Relaxed surfaces of TaPd6Ag (P4/mmm)

Miller indices refer to the conventional cell with roughly a = 4.0 Å, c = 7.9 Å. A slab's termination, or an adsorbate's site, needn't be the most stable one. Unless it was free, the lattice is the bulk crystal's, which may come from another functional.

A (112) slab (4 Ag, 24 Pd and 4 Ta atoms), relaxed in RPBE:
32
Lattice="5.6747 0 0 0 9.8421 0 0 0 21.973" pbc="T T F"
Ag 0 3.3 7.419
Pd 1.451 0.682 7.477
Pd 4.224 0.682 7.477
Pd 1.441 5.86 7.535
Pd 4.233 5.86 7.535
Pd 0 8.166 7.491
Pd 2.837 3.312 7.568
Ta 2.837 8.296 7.803
Ta 0 6.565 9.74
Ag 2.837 1.626 9.798
Pd 0 1.687 9.771
Pd 2.837 6.583 9.842
Pd 1.401 8.966 9.841
Pd 4.274 8.966 9.841
Pd 1.412 4.216 9.867
Pd 4.263 4.216 9.867
Pd 1.436 2.539 12.132
Pd 4.238 2.539 12.132
Pd 0 4.921 12.131
Pd 1.426 7.289 12.106
Pd 4.249 7.289 12.106
Ag 0 0.037 12.175
Ta 2.837 4.94 12.233
Pd 2.837 9.818 12.202
Ta 0 3.209 14.17
Pd 1.396 5.645 14.438
Pd 4.279 5.645 14.438
Pd 0 8.193 14.405
Pd 1.386 0.98 14.496
Pd 4.289 0.98 14.496
Pd 2.837 3.339 14.482
Ag 2.837 8.205 14.554

A (112) slab with H added as an adsorbate (4 Ag, 1 H, 24 Pd and 4 Ta atoms), relaxed in RPBE with the first 16 atoms held:
33
Lattice="5.6747 0 0 0 9.8421 0 0 0 21.973" pbc="T T F"
Pd 1.451 0.682 6.227
Pd 4.224 0.682 6.227
Ag 0 3.3 6.169
Pd 0 8.166 6.241
Pd 2.837 3.312 6.318
Pd 1.441 5.86 6.285
Pd 4.233 5.86 6.285
Ta 2.837 8.296 6.553
Ag 2.837 1.626 8.548
Pd 0 1.687 8.521
Ta 0 6.565 8.49
Pd 1.412 4.216 8.617
Pd 4.263 4.216 8.617
Pd 2.837 6.583 8.592
Pd 1.401 8.966 8.591
Pd 4.274 8.966 8.591
Ag 0 0.05 10.908
Pd 1.443 2.555 10.892
Pd 4.231 2.555 10.892
Pd 0 4.933 10.89
Pd 1.426 7.292 10.861
Pd 4.249 7.292 10.861
Pd 2.837 9.824 10.941
Ta 2.837 4.95 10.966
Ta 0.001 3.213 12.92
Pd 0 8.205 13.139
Pd 1.387 0.985 13.233
Pd 4.288 0.986 13.233
Pd 1.405 5.648 13.217
Pd 4.269 5.647 13.217
Pd 2.836 3.338 13.289
Ag 2.837 8.24 13.311
H 2.838 4.973 14.183

A (112) slab with H added as an adsorbate (4 Ag, 1 H, 24 Pd and 4 Ta atoms), relaxed in RPBE with the first 16 atoms held:
33
Lattice="5.6747 0 0 0 9.8421 0 0 0 21.973" pbc="T T F"
Pd 1.451 0.682 6.227
Pd 4.224 0.682 6.227
Ag 0 3.3 6.169
Pd 0 8.166 6.241
Pd 2.837 3.312 6.318
Pd 1.441 5.86 6.285
Pd 4.233 5.86 6.285
Ta 2.837 8.296 6.553
Ag 2.837 1.626 8.548
Pd 0 1.687 8.521
Ta 0 6.565 8.49
Pd 1.412 4.216 8.617
Pd 4.263 4.216 8.617
Pd 2.837 6.583 8.592
Pd 1.401 8.966 8.591
Pd 4.274 8.966 8.591
Ag 0 0.046 10.929
Pd 1.439 2.549 10.893
Pd 4.236 2.549 10.894
Pd 0 4.938 10.879
Pd 1.43 7.297 10.859
Pd 4.245 7.297 10.859
Ta 2.837 4.947 10.976
Pd 2.837 9.831 10.968
Ta 0 3.24 12.923
Pd 2.837 3.34 13.225
Pd 1.395 5.649 13.185
Pd 4.279 5.649 13.185
Pd 0 8.195 13.198
Pd 1.393 0.99 13.3
Pd 4.282 0.99 13.3
Ag 2.837 8.204 13.316
H 0 9.817 13.959

A (112) slab with H added as an adsorbate (4 Ag, 1 H, 24 Pd and 4 Ta atoms), relaxed in RPBE with the first 16 atoms held:
33
Lattice="5.6747 0 0 0 9.8421 0 0 0 21.973" pbc="T T F"
Pd 1.451 0.682 6.227
Pd 4.224 0.682 6.227
Ag 0 3.3 6.169
Pd 0 8.166 6.241
Pd 2.837 3.312 6.318
Pd 1.441 5.86 6.285
Pd 4.233 5.86 6.285
Ta 2.837 8.296 6.553
Ag 2.837 1.626 8.548
Pd 0 1.687 8.521
Ta 0 6.565 8.49
Pd 1.412 4.216 8.617
Pd 4.263 4.216 8.617
Pd 2.837 6.583 8.592
Pd 1.401 8.966 8.591
Pd 4.274 8.966 8.591
Ag 0 0.042 10.922
Pd 1.432 2.549 10.898
Pd 4.242 2.549 10.898
Pd 0 4.944 10.866
Pd 1.429 7.301 10.858
Pd 4.245 7.301 10.858
Ta 2.837 4.947 10.972
Pd 2.837 9.838 10.979
Ta 0 3.263 12.93
Pd 2.837 3.337 13.236
Pd 1.399 5.644 13.187
Pd 4.275 5.644 13.187
Pd 0 8.176 13.153
Pd 1.417 0.955 13.27
Pd 4.258 0.955 13.27
Ag 2.837 8.2 13.315
H 0 1.549 14.202
